Relaxed point defects in LaYSe3 (Cmcm)

Each is one defect in a periodic cell, named by the atoms that it adds and removes. Nearby atoms may have rearranged, and its site needn't be the most stable one. Unless it was free, the lattice is the bulk crystal's, which may come from another functional.

Se in place of one Y atom (La10Se31Y9, charge -3), loosely relaxed in r2SCAN+rVV10:
50
Lattice="0 0 10.0635 -10.2391 -6.6335 0 10.2391 -6.6335 0" pbc="T T T"
Y 6.522 -6.668 0.085
Se -2.383 -2.547 0.337
Se 0.047 -8.458 0.617
Se -4.104 -8.43 0.645
Se 2.214 -2.018 0.572
Se 4.211 -8.458 0.691
Se 9.161 -7.267 1.133
La -0.014 -3.206 2.24
La 2.09 -9.911 2.427
La 4.094 -3.34 2.434
La -2.014 -9.936 2.452
Se -6.169 -5.496 2.503
Se -2.007 -5.486 2.49
Se 2.025 -5.457 2.497
Se 0.091 -11.941 2.588
Se 6.155 -5.444 2.551
La -4.138 -3.417 2.629
Se 0.036 -8.503 4.325
Se 2.031 -1.885 4.323
Se -4.088 -8.518 4.355
Se 4.111 -8.499 4.417
Se -2.074 -1.908 4.384
Y -6.177 -6.65 5.003
Y -2.013 -6.657 4.994
Y 2.057 -6.601 5.025
Y 6.169 -6.585 5.069
Y 0.006 -0.015 5.096
Se -4.104 -4.756 5.609
Se 2.065 -11.368 5.712
Se -2.031 -11.349 5.739
Se 0.023 -4.743 5.661
Se 4.093 -4.718 5.699
La -2.004 -3.253 7.379
Se -6.12 -7.764 7.509
Se -1.97 -7.801 7.509
Se 2.024 -7.795 7.536
La -4.072 -9.906 7.609
La 4.089 -9.911 7.583
Se 6.151 -7.746 7.568
La 2.031 -3.208 7.607
Se -0.014 -1.134 7.632
La 0.029 -10.05 7.753
Se -4.124 -4.856 9.248
Se 0.062 -4.783 9.359
Se 4.23 -4.804 9.415
Se 2.141 -11.253 9.463
Se -2.12 -11.125 9.46
Y -6.269 -6.628 10.03
Y -2.046 -6.612 10.009
Y 2.196 -6.606 10.041

Se in place of one Y atom (La10Se31Y9, charge -2, atomic moments summing to 0.6 μB), relaxed in r2SCAN+rVV10:
50
Lattice="0 0 10.0635 -10.2391 -6.6335 0 10.2391 -6.6335 0" pbc="T T T"
Se -2.375 -2.374 0.453
Se 0.026 -8.469 0.602
Se -4.103 -8.431 0.646
Se 2.252 -2.053 0.581
Se 4.178 -8.465 0.676
Se -0.737 -0.596 0.984
La 0.013 -3.252 2.299
La -2.04 -9.91 2.438
La 2.066 -9.926 2.383
Se -6.19 -5.492 2.51
Se -2.01 -5.485 2.501
Se 2.041 -5.473 2.494
Se 6.203 -5.484 2.515
La 4.119 -3.363 2.461
Se 0.025 -12.016 2.614
La -4.141 -3.42 2.666
Se 0.024 -8.527 4.315
Se -2.049 -1.881 4.335
Se 2.035 -1.9 4.347
Se -4.087 -8.524 4.367
Se 4.093 -8.517 4.4
Y -2.014 -6.659 4.999
Y -6.181 -6.648 5.009
Y 2.051 -6.622 5.017
Y 6.159 -6.589 5.048
Y 0.012 -0.046 5.161
Se -4.104 -4.759 5.639
Se -2.037 -11.367 5.731
Se 2.048 -11.374 5.707
Se 0.023 -4.741 5.652
Se 4.094 -4.725 5.674
La -2.003 -3.274 7.411
Se -1.978 -7.78 7.519
Se 2.016 -7.797 7.531
Se 6.153 -7.782 7.533
Se -6.122 -7.745 7.521
La -4.071 -9.883 7.567
La 4.075 -9.915 7.591
La 2.034 -3.216 7.59
La 0.013 -10.041 7.732
Se -0.025 -1.147 7.68
Se -4.091 -4.756 9.343
Se -2.143 -11.14 9.445
Se 0.037 -4.751 9.384
Se 4.198 -4.794 9.381
Se 2.123 -11.28 9.463
Y -6.253 -6.631 10.047
Y -2.049 -6.601 10.022
Y 2.163 -6.612 10.032
Y 6.392 -6.604 10.056

La in place of one Se atom (La11Se29Y10, charge +1), loosely relaxed in r2SCAN+rVV10:
50
Lattice="0 0 10.0635 -10.2391 -6.6335 0 10.2391 -6.6335 0" pbc="T T T"
Y -2.034 -6.636 0.014
Y 2.011 -6.642 0.041
Se -4.098 -8.514 0.607
Se -2 -1.924 0.565
Se 4.061 -8.56 0.666
Se 0.001 -8.538 0.656
Se 2.058 -1.885 0.658
La 8.618 -6.284 2.335
Se -6.212 -5.516 2.53
Se -2.064 -5.535 2.534
Se 2.126 -5.448 2.531
Se 5.981 -5.413 2.522
La -4.122 -3.403 2.523
La 0.016 -3.404 2.545
La 4.077 -3.192 2.536
La 1.982 -10.003 2.571
La -2.1 -9.662 2.576
Se -2.055 -1.834 4.284
Se 0.016 -8.512 4.441
Se 4.087 -8.535 4.385
Se 2.083 -1.856 4.372
Se -4.103 -8.496 4.469
Y 2.05 -6.635 5.031
Y 6.071 -6.651 5.088
Y -10.028 -6.557 5.078
Y -6.099 -6.602 5.078
Y -2.027 -6.62 5.067
Se -1.985 -11.389 5.525
Se 2.104 -11.304 5.697
Se -4.072 -4.696 5.669
Se 0.008 -4.707 5.65
Se 4.104 -4.733 5.704
Se -0.055 -1.279 7.399
La 0.027 -9.896 7.546
Se 6.263 -7.815 7.549
La 2.07 -3.358 7.525
La -4.08 -9.936 7.552
La 4.122 -9.896 7.572
Se -6.15 -7.827 7.56
Se -2.048 -7.797 7.571
Se 2.065 -7.76 7.569
La -2.049 -3.447 7.577
Se 2.057 -11.353 9.425
Se 0.015 -4.735 9.445
Se 4.08 -4.725 9.414
Se -4.09 -4.717 9.458
Se -1.964 -11.461 9.64
Y 0.195 -0.129 9.741
Y 5.964 -6.67 10.001
Y -6.117 -6.619 10.053

La in place of one Se atom (La11Se29Y10, charge +3), loosely relaxed in r2SCAN+rVV10:
50
Lattice="0 0 10.0635 -10.2391 -6.6335 0 10.2391 -6.6335 0" pbc="T T T"
Y -6.17 -6.656 0.036
Y 6.183 -6.657 0.036
Y -2.312 -6.326 0.017
Y 2.324 -6.328 0.018
Se -2.036 -1.93 0.629
Se 2.047 -1.93 0.626
Se -4.005 -8.482 0.719
Se 4.02 -8.481 0.721
Se 0.004 -11.833 2.306
Se -6.144 -5.466 2.505
Se 6.154 -5.465 2.505
La 0.005 -3.471 2.53
Se -2.056 -5.598 2.631
Se 2.065 -5.599 2.63
La -4.085 -3.379 2.574
La 4.093 -3.379 2.572
La -2.159 -9.876 2.838
La 2.169 -9.878 2.836
Se -2.061 -1.92 4.35
Se 2.07 -1.92 4.349
Se 0.005 -8.424 4.409
Se -4.066 -8.513 4.594
Se 4.074 -8.513 4.595
Y 0.005 -0.055 4.727
Y -6.076 -6.653 5.007
Y 6.085 -6.653 5.005
Y -2.03 -6.584 5.254
Y 2.04 -6.584 5.255
Se -2.142 -11.456 5.49
Se 2.153 -11.456 5.489
Se -4.075 -4.706 5.736
Se 4.085 -4.706 5.735
Se 0.005 -4.678 5.764
La 0.005 -10.248 6.893
Se 0.006 -0.971 7.396
La -4.057 -9.878 7.512
La 4.065 -9.876 7.512
La -2.047 -3.138 7.518
La 2.057 -3.139 7.519
Se -6.088 -7.711 7.567
Se 6.097 -7.711 7.566
Se -1.801 -7.907 7.8
Se 1.809 -7.907 7.801
Se -1.983 -11.391 9.252
Se 1.993 -11.387 9.259
Se 0.006 -4.793 9.508
Se -4.221 -4.58 9.455
Se 4.233 -4.581 9.455
La 0.001 -9.353 9.886
Y 0.005 -0.118 10.014

La in place of one Se atom (La11Se29Y10, charge +5), loosely relaxed in r2SCAN+rVV10:
50
Lattice="0 0 10.0635 -10.2391 -6.6335 0 10.2391 -6.6335 0" pbc="T T T"
Y -6.323 -6.604 0.043
Y 6.324 -6.605 0.044
Y -0.001 -0.035 0.068
Se -2.015 -1.978 0.637
Se 2.015 -1.977 0.633
Se -3.997 -8.456 0.708
Se 3.995 -8.454 0.708
La 0.001 -7.224 1.472
Se -2.083 -5.57 2.394
Se 2.085 -5.572 2.395
La -4.105 -3.264 2.547
La 4.103 -3.263 2.547
Se 0.001 -12.163 2.559
Se -5.918 -5.617 2.571
Se 5.918 -5.615 2.571
La 0.005 -3.273 2.579
La -2.239 -10.3 2.717
La 2.241 -10.301 2.717
Se 0.001 -8.525 4.063
Se -2.08 -1.941 4.429
Se 2.081 -1.939 4.431
Se -4.072 -8.583 4.475
Se 4.071 -8.583 4.476
Y 0 -0.097 5.009
Y -6.089 -6.679 5.103
Y 6.09 -6.68 5.102
Y -2.071 -6.623 5.082
Y 2.071 -6.623 5.082
Se -2.06 -11.448 5.635
Se 2.06 -11.449 5.635
Se 0 -4.742 5.646
Se -4.044 -4.754 5.726
Se 4.045 -4.755 5.725
La 0 -10.281 7.482
La -4.014 -9.882 7.466
La 4.011 -9.881 7.466
Se -1.787 -7.93 7.545
Se 1.787 -7.929 7.546
La -2.067 -3.155 7.477
La 2.068 -3.154 7.476
Se -6.056 -7.735 7.622
Se 6.056 -7.737 7.622
Se 0 -1.048 7.575
Se -4.372 -4.456 9.448
Se 4.371 -4.457 9.448
Se -0.001 -5.059 9.469
Se -1.958 -11.241 9.597
Se 1.957 -11.242 9.598
Y -2.646 -6.4 9.627
Y 2.644 -6.398 9.627

La in place of one Se atom (La11Se29Y10, charge +4, atomic moments summing to 0.5 μB), loosely relaxed in r2SCAN+rVV10:
50
Lattice="0 0 10.0635 -10.2391 -6.6335 0 10.2391 -6.6335 0" pbc="T T T"
Y -6.18 -6.655 0.038
Y 6.195 -6.655 0.037
Se -2.029 -1.923 0.634
Se 2.04 -1.922 0.632
Se -3.988 -8.478 0.725
Se 4.002 -8.476 0.727
Se 0.003 -11.84 2.31
Se -6.106 -5.496 2.521
Se 6.116 -5.495 2.52
La 0.006 -3.488 2.507
Se -2.058 -5.607 2.61
Se 2.068 -5.609 2.61
La -4.067 -3.374 2.562
La 4.074 -3.375 2.561
La -2.2 -9.964 2.846
La 2.209 -9.966 2.844
Se 0.004 -8.422 4.311
Se -2.067 -1.926 4.345
Se 2.076 -1.925 4.345
Se -4.053 -8.528 4.597
Se 4.061 -8.529 4.597
Y 0.004 -0.102 4.737
Y -6.064 -6.662 5.024
Y 6.074 -6.662 5.022
Y -2.033 -6.562 5.234
Y 2.042 -6.563 5.234
Se -2.125 -11.469 5.507
Se 2.135 -11.47 5.506
Se 4.088 -4.709 5.749
Se -4.079 -4.707 5.75
Se 0.005 -4.679 5.753
La 0.007 -10.157 6.832
Se 0.006 -0.971 7.394
La -4.059 -9.85 7.542
La 4.065 -9.848 7.542
La -2.038 -3.125 7.52
La 2.049 -3.126 7.521
Se -6.095 -7.703 7.577
Se 6.103 -7.704 7.575
Se -1.781 -7.894 7.793
Se 1.79 -7.892 7.794
Se -1.963 -11.36 9.273
Se 1.977 -11.36 9.281
Se 0.005 -4.803 9.505
Se -4.235 -4.566 9.457
Se 4.245 -4.568 9.458
La 0.005 -9.341 9.951
Y 0.005 -0.119 10.001
Y -2.331 -6.308 10.059
Y 2.34 -6.31 10.06

Y in place of one Se atom (La10Se29Y11, charge +1), relaxed in r2SCAN+rVV10:
50
Lattice="0 0 10.0635 -10.2391 -6.6335 0 10.2391 -6.6335 0" pbc="T T T"
Y -6.267 -6.651 0.008
Y 6.264 -6.649 0.007
Y 0 -0.047 0.034
Se -4.141 -8.549 0.649
Se 4.139 -8.545 0.649
Se -2.02 -1.975 0.641
Se 2.022 -1.977 0.637
Y -0.006 -6.848 2.01
Se 0.005 -12.122 2.51
La -2.137 -10.086 2.493
La 2.142 -10.079 2.494
Se -6.053 -5.522 2.515
Se -2.23 -5.505 2.506
Se 2.232 -5.511 2.504
Se 6.057 -5.528 2.516
La -4.117 -3.236 2.576
La 0.004 -3.241 2.62
La 4.115 -3.246 2.579
Se 0 -8.474 4.207
Se -4.077 -8.531 4.413
Se 4.076 -8.531 4.416
Se -2.056 -1.906 4.42
Se 2.059 -1.904 4.421
Y -6.152 -6.643 5.039
Y 6.153 -6.644 5.042
Y 0.001 -0.025 5.01
Y -2.125 -6.618 5.127
Y 2.125 -6.616 5.128
Se -2.042 -11.38 5.627
Se 2.042 -11.378 5.626
Se -0.001 -4.758 5.722
Se -4.096 -4.725 5.685
Se 4.098 -4.727 5.684
La -0.002 -10.213 7.539
La 4.05 -9.953 7.462
La -4.051 -9.948 7.461
Se -1.875 -7.927 7.521
Se 1.874 -7.928 7.521
La -2.076 -3.238 7.517
La 2.077 -3.238 7.514
Se -6.095 -7.775 7.557
Se 6.093 -7.78 7.558
Se 0 -1.125 7.558
Se -4.222 -4.67 9.365
Se 4.224 -4.67 9.362
Se -2.022 -11.336 9.486
Se 2.023 -11.336 9.483
Se -0.002 -5.079 9.65
Y -2.436 -6.613 9.81
Y 2.432 -6.61 9.809

Y in place of one Se atom (La10Se29Y11, charge +3), relaxed in r2SCAN+rVV10:
50
Lattice="0 0 10.0635 -10.2391 -6.6335 0 10.2391 -6.6335 0" pbc="T T T"
Y 2.028 -6.63 0.009
Se -4.086 -8.53 0.587
Se 0.012 -8.545 0.619
Se 2.098 -1.914 0.62
Se 4.068 -8.553 0.657
Se -2.023 -1.886 0.659
La 1.997 -10.022 2.517
La -2.076 -9.665 2.521
Y 8.352 -6.497 2.498
Se -6.213 -5.532 2.51
Se -2.046 -5.545 2.514
Se 2.128 -5.46 2.513
Se 5.948 -5.442 2.516
La -4.137 -3.439 2.519
La 0.044 -3.432 2.515
La 4.07 -3.202 2.522
Se -4.088 -8.524 4.442
Se 0.012 -8.541 4.407
Se 4.068 -8.548 4.37
Se -2.023 -1.869 4.361
Se 2.088 -1.898 4.402
Y 2.029 -6.628 5.019
Y -10.007 -6.624 5.119
Y -6.079 -6.603 5.051
Y -2.025 -6.612 5.058
Y 5.968 -6.639 5.132
Se -1.985 -11.464 5.346
Se -4.064 -4.692 5.648
Se 0.008 -4.701 5.649
Se 2.099 -11.316 5.654
Se 4.083 -4.703 5.698
La -4.11 -9.892 7.547
La 0.037 -9.906 7.541
Se -6.127 -7.787 7.543
Se -2.028 -7.827 7.547
Se 2.05 -7.783 7.547
Se 6.266 -7.826 7.545
La -2.016 -3.391 7.545
La 2.051 -3.273 7.544
Se -0.058 -1.149 7.548
La 4.129 -9.885 7.55
Se 2.101 -11.322 9.435
Se -4.062 -4.697 9.446
Se 0.007 -4.705 9.445
Se 4.082 -4.711 9.391
Se -1.977 -11.479 9.777
Y -9.994 -6.632 9.973
Y -6.077 -6.613 10.038
Y -2.024 -6.617 10.037
Y 5.963 -6.646 9.957

Y in place of one Se atom (La10Se29Y11, charge +5), loosely relaxed in r2SCAN+rVV10:
50
Lattice="0 0 10.0635 -10.2391 -6.6335 0 10.2391 -6.6335 0" pbc="T T T"
Y -6.311 -6.621 0.025
Y 6.312 -6.622 0.025
Y -0.001 -0.037 0.047
Se -2.005 -1.993 0.618
Se 2.007 -1.992 0.613
Se -4.05 -8.501 0.706
Se 4.048 -8.499 0.704
Y 0 -6.889 1.768
Se 0 -12.184 2.543
Se -5.937 -5.597 2.548
Se 5.936 -5.596 2.548
Se -2.145 -5.524 2.453
Se 2.146 -5.528 2.453
La -4.111 -3.241 2.551
La 0.009 -3.198 2.602
La 4.108 -3.241 2.555
La -2.21 -10.274 2.662
La 2.211 -10.273 2.66
Se 0 -8.5 3.985
Se -2.072 -1.93 4.434
Se 2.074 -1.927 4.438
Se -4.068 -8.571 4.454
Se 4.067 -8.571 4.454
Y 0 -0.068 5.019
Y -6.102 -6.664 5.082
Y 6.102 -6.666 5.081
Y -2.094 -6.625 5.109
Y 2.093 -6.625 5.109
Se -2.053 -11.42 5.618
Se 2.053 -11.421 5.617
Se 0 -4.755 5.676
Se -4.061 -4.739 5.698
Se 4.061 -4.741 5.698
La 0.001 -10.269 7.495
La -4.032 -9.897 7.462
La 4.029 -9.896 7.461
Se -1.807 -7.944 7.534
Se 1.807 -7.942 7.535
La -2.076 -3.176 7.479
La 2.077 -3.175 7.478
Se -6.069 -7.745 7.597
Se 6.069 -7.747 7.596
Se 0 -1.076 7.567
Se -4.319 -4.518 9.42
Se 4.319 -4.518 9.421
Se -1.971 -11.261 9.569
Se 1.971 -11.262 9.571
Se -0.002 -5.197 9.57
Y -2.602 -6.481 9.689
Y 2.6 -6.478 9.69

Y in place of one Se atom (La10Se29Y11, charge +4, atomic moments summing to 0.4 μB), relaxed in r2SCAN+rVV10:
50
Lattice="0 0 10.0635 -10.2391 -6.6335 0 10.2391 -6.6335 0" pbc="T T T"
Y 2.038 -6.622 -0.001
Se 4.083 -8.555 0.649
Se -4.11 -8.526 0.559
Se 0.016 -8.532 0.61
Se -1.997 -1.87 0.692
Se 2.088 -1.925 0.653
La 2.05 -9.923 2.516
La -2.12 -9.511 2.522
Y 8.378 -6.408 2.502
Se -2.068 -5.623 2.515
Se -6.234 -5.494 2.512
Se 2.126 -5.497 2.513
Se 5.93 -5.481 2.519
La 0.023 -3.488 2.517
La -4.106 -3.443 2.518
La 4.061 -3.243 2.521
Se -1.998 -1.86 4.332
Se 4.083 -8.553 4.376
Se 0.017 -8.532 4.418
Se 2.08 -1.912 4.369
Se -4.115 -8.522 4.471
Y -6.103 -6.591 5.039
Y 2.038 -6.622 5.028
Y -2.029 -6.598 5.084
Y 5.983 -6.649 5.125
Se -1.915 -11.481 5.189
Y -9.991 -6.687 5.176
Se 2.075 -11.314 5.644
Se -4.074 -4.69 5.644
Se 0.005 -4.707 5.647
Se 4.095 -4.701 5.69
La 0.059 -9.886 7.541
La 4.133 -9.883 7.55
La -4.165 -9.834 7.538
Se -6.19 -7.767 7.543
Se -2.031 -7.848 7.547
Se 2.062 -7.779 7.547
Se 6.285 -7.811 7.548
La -2.045 -3.42 7.545
La 2.047 -3.321 7.543
Se -0.076 -1.217 7.542
Se 2.077 -11.321 9.446
Se 0.005 -4.708 9.446
Se 4.097 -4.703 9.397
Se -4.072 -4.693 9.452
Se -1.9 -11.492 9.937
Y -9.981 -6.702 9.907
Y -2.029 -6.604 10.01
Y 5.978 -6.648 9.971
Y -6.1 -6.6 10.051

One interstitial Y atom (La20Se60Y21, charge +3), relaxed in r2SCAN+rVV10:
101
Lattice="0 -13.267 0 -10.2391 -6.6335 10.0635 -10.2391 -6.6335 -10.0635" pbc="T T T"
Se -10.272 -15.219 -9.391
Se -10.297 -18.867 -7.527
La -8.259 -16.795 -7.532
La -12.319 -16.678 -7.526
Se -12.258 -12.077 -7.53
Se -8.433 -12.107 -7.531
La -10.327 -9.836 -7.526
Se -14.344 -15.215 -5.654
Se -10.262 -15.216 -5.666
Se -6.145 -15.214 -5.633
Se -12.312 -8.537 -5.622
Se -8.201 -8.547 -5.624
Y -12.339 -13.301 -5.052
Y -14.355 -19.898 -5.015
Y -10.265 -19.909 -4.963
Y -6.143 -6.632 -4.968
Y -8.39 -13.292 -4.862
Se -6.143 -11.479 -4.571
Se -12.303 -18.014 -4.362
Se -8.187 -18 -4.396
Se -14.333 -11.403 -4.39
Se -10.288 -11.36 -4.365
La -16.382 -23.303 -2.593
Se -14.381 -21.137 -2.538
La -14.325 -16.556 -2.478
La -10.235 -16.57 -2.516
Se -8.141 -14.489 -2.464
Se -4.146 -14.491 -2.464
Se -16.381 -14.443 -2.505
Se -12.281 -14.436 -2.525
La -12.284 -9.95 -2.489
La -8.195 -9.924 -2.513
La -4.09 -9.923 -2.511
Se -10.245 -7.807 -2.469
Se -6.142 -7.808 -2.487
La -6.144 -16.655 -2.397
Se -6.143 -11.384 -0.701
Se -18.43 -24.645 -0.599
Se -12.226 -17.992 -0.636
Se -8.188 -18.033 -0.61
Se -14.331 -11.379 -0.602
Se -10.221 -11.383 -0.634
Se -2.066 -11.382 -0.63
Se -4.097 -4.764 -0.609
Se -16.381 -18.144 -0.386
Y -18.66 -19.932 -0.151
Y -14.107 -19.935 -0.152
Y -16.381 -13.273 -0.021
Y -12.256 -13.279 -0.025
Y -8.17 -13.266 0.023
Y -4.119 -13.266 0.022
Y -0.031 -13.278 -0.025
Y -6.144 -6.674 0.042
Y -10.176 -6.665 0.054
Y -2.112 -6.663 0.054
Se -16.383 -21.887 0.598
Se -18.44 -15.186 0.633
Se -14.327 -15.187 0.633
Se -10.213 -15.174 0.63
Se -2.076 -1.905 0.631
Se -6.145 -15.19 0.656
Se -12.257 -8.587 0.673
Se -8.182 -8.58 0.662
Se -4.107 -8.579 0.661
Y -16.381 -19.993 2.486
Se -14.088 -18.742 2.533
Se -10.269 -18.712 2.534
La -8.173 -16.626 2.537
La -12.199 -16.47 2.54
La -16.382 -16.377 2.542
Se -16.383 -12.221 2.535
Se -12.23 -12.231 2.536
Se -8.157 -12.145 2.536
Se -4.134 -12.147 2.536
La -14.267 -10.159 2.532
La -10.207 -10.04 2.539
La -6.143 -9.991 2.532
Se -6.144 -5.501 2.535
La -4.114 -3.358 2.537
Se -14.327 -15.179 4.438
Se -10.215 -15.17 4.441
Se -6.145 -15.188 4.411
Se -12.264 -8.582 4.398
Se -8.183 -8.581 4.41
Y -8.17 -13.264 5.048
Y -10.187 -6.665 5.014
Y -6.143 -6.679 5.026
Y -12.26 -13.274 5.1
Y -14.136 -19.923 5.204
Se -12.236 -17.993 5.701
Se -8.19 -18.038 5.676
Se -14.338 -11.367 5.668
Se -10.222 -11.379 5.703
Se -6.143 -11.39 5.789
Se -8.142 -14.503 7.528
La -12.29 -9.937 7.547
Se -10.244 -7.803 7.54
La -10.238 -16.582 7.578
Se -12.277 -14.439 7.595
La -8.199 -9.921 7.585
Se -10.297 -11.356 9.428
